Relaxed surfaces of WPt3 (P2/m)

Miller indices refer to the conventional cell with roughly a = 4.8 Å, b = 2.8 Å, c = 9.2 Å, beta = 100.0°. A slab's termination, or an adsorbate's site, needn't be the most stable one. Unless it was free, the lattice is the bulk crystal's, which may come from another functional.

A (001) slab (6 Pt and 2 W atoms), relaxed in r2SCAN:
8
Lattice="2.7558 0 0 0 4.8478 0 0 0 21.56" pbc="T T F"
Pt 0 2.373 7.324
Pt 1.378 4.812 7.332
W 0 0.94 9.421
Pt 1.378 3.403 9.858
Pt 1.378 1.445 11.702
W 0 3.908 12.139
Pt 1.378 0.036 14.229
Pt 0 2.474 14.236

A (001) slab with H added as an adsorbate (1 H, 24 Pt and 8 W atoms), relaxed in r2SCAN with the first 16 atoms held:
33
Lattice="5.5116 4.8478 0 -5.5116 4.8478 0 0 0 21.56" pbc="T T F"
Pt 0 2.373 6.074
Pt -4.134 4.812 6.082
Pt -1.378 4.812 6.082
Pt 1.378 4.812 6.082
Pt 4.134 4.812 6.082
Pt -2.756 7.221 6.074
Pt 0 7.221 6.074
Pt 2.756 7.221 6.074
W 0 0.94 8.171
W -2.756 5.787 8.171
W 0 5.787 8.171
W 2.756 5.787 8.171
Pt -1.378 3.403 8.608
Pt 1.378 3.403 8.608
Pt -1.378 8.251 8.608
Pt 1.378 8.251 8.608
Pt 1.378 1.44 10.458
Pt -1.375 1.454 10.454
Pt -1.381 6.302 10.454
Pt 1.378 6.287 10.457
W -2.715 3.912 10.88
W -0.049 3.914 10.884
W 2.805 3.914 10.884
W -0.04 8.76 10.88
Pt -0.03 2.446 13.007
Pt -2.756 2.465 12.976
Pt -4.134 4.847 12.969
Pt -1.393 4.881 12.989
Pt 1.378 4.907 12.976
Pt 4.148 4.881 12.989
Pt -2.725 7.294 13.007
Pt 0 7.312 12.976
H 1.378 3.303 13.853

A (001) slab with H added as an adsorbate (1 H, 24 Pt and 8 W atoms), relaxed in r2SCAN with the first 16 atoms held:
33
Lattice="5.5116 4.8478 0 -5.5116 4.8478 0 0 0 21.56" pbc="T T F"
Pt 0 2.373 6.074
Pt -4.134 4.812 6.082
Pt -1.378 4.812 6.082
Pt 1.378 4.812 6.082
Pt 4.134 4.812 6.082
Pt -2.756 7.221 6.074
Pt 0 7.221 6.074
Pt 2.756 7.221 6.074
W 0 0.94 8.171
W -2.756 5.787 8.171
W 0 5.787 8.171
W 2.756 5.787 8.171
Pt -1.378 3.403 8.608
Pt 1.378 3.403 8.608
Pt -1.378 8.251 8.608
Pt 1.378 8.251 8.608
Pt 1.378 6.288 10.448
Pt -1.375 1.445 10.453
Pt 1.378 1.434 10.458
Pt -1.381 6.293 10.453
W -2.727 3.904 10.873
W -0.043 3.912 10.896
W 2.799 3.912 10.896
W -0.028 8.752 10.873
Pt -2.76 2.492 12.976
Pt -0.005 2.515 13.009
Pt 2.761 2.515 13.009
Pt -1.371 4.909 12.991
Pt 1.378 4.906 12.977
Pt 4.127 4.909 12.991
Pt -4.134 4.995 12.983
Pt 0.004 7.34 12.976
H -4.134 5.036 14.576

A (001) slab with OH added as an adsorbate (1 H, 1 O, 24 Pt and 8 W atoms), relaxed in r2SCAN with the first 16 atoms held:
34
Lattice="5.5116 4.8478 0 -5.5116 4.8478 0 0 0 21.56" pbc="T T F"
Pt 0 2.373 6.074
Pt -4.134 4.812 6.082
Pt -1.378 4.812 6.082
Pt 1.378 4.812 6.082
Pt 4.134 4.812 6.082
Pt -2.756 7.221 6.074
Pt 0 7.221 6.074
Pt 2.756 7.221 6.074
W 0 0.94 8.171
W -2.756 5.787 8.171
W 0 5.787 8.171
W 2.756 5.787 8.171
Pt -1.378 3.403 8.608
Pt 1.378 3.403 8.608
Pt -1.378 8.251 8.608
Pt 1.378 8.251 8.608
Pt -1.375 1.438 10.448
Pt 1.381 1.456 10.444
Pt -1.377 6.271 10.448
Pt 1.379 6.297 10.452
W -2.841 3.907 10.917
W 0.033 3.892 10.903
W 2.7 3.911 10.884
W 0.075 8.759 10.897
Pt 4.109 4.869 12.945
Pt -2.765 2.454 13.007
Pt 0.003 2.473 13.002
Pt 2.764 2.471 12.959
Pt -4.157 4.89 13.01
Pt -1.377 4.862 12.988
Pt 1.37 4.886 13.01
Pt -0.006 7.297 12.991
O 0.811 1.108 14.808
H 0.252 0.551 15.363

A (001) slab with OH added as an adsorbate (1 H, 1 O, 24 Pt and 8 W atoms), relaxed in r2SCAN with the first 16 atoms held:
34
Lattice="5.5116 4.8478 0 -5.5116 4.8478 0 0 0 21.56" pbc="T T F"
Pt 0 2.373 6.074
Pt -4.134 4.812 6.082
Pt -1.378 4.812 6.082
Pt 1.378 4.812 6.082
Pt 4.134 4.812 6.082
Pt -2.756 7.221 6.074
Pt 0 7.221 6.074
Pt 2.756 7.221 6.074
W 0 0.94 8.171
W -2.756 5.787 8.171
W 0 5.787 8.171
W 2.756 5.787 8.171
Pt -1.378 3.403 8.608
Pt 1.378 3.403 8.608
Pt -1.378 8.251 8.608
Pt 1.378 8.251 8.608
Pt -1.377 1.447 10.451
Pt 1.377 1.447 10.451
Pt -1.38 6.288 10.45
Pt 1.38 6.288 10.45
W -2.78 3.911 10.91
W 0 3.901 10.891
W 2.78 3.911 10.91
W 0 8.761 10.88
Pt -2.748 2.418 12.983
Pt 2.748 2.418 12.983
Pt 0 2.48 12.954
Pt -4.147 4.816 12.997
Pt 4.147 4.816 12.997
Pt -1.376 4.851 13.005
Pt 1.376 4.851 13.005
Pt 0 7.245 12.957
O 0 0.579 14.719
H 0 9.614 15.421
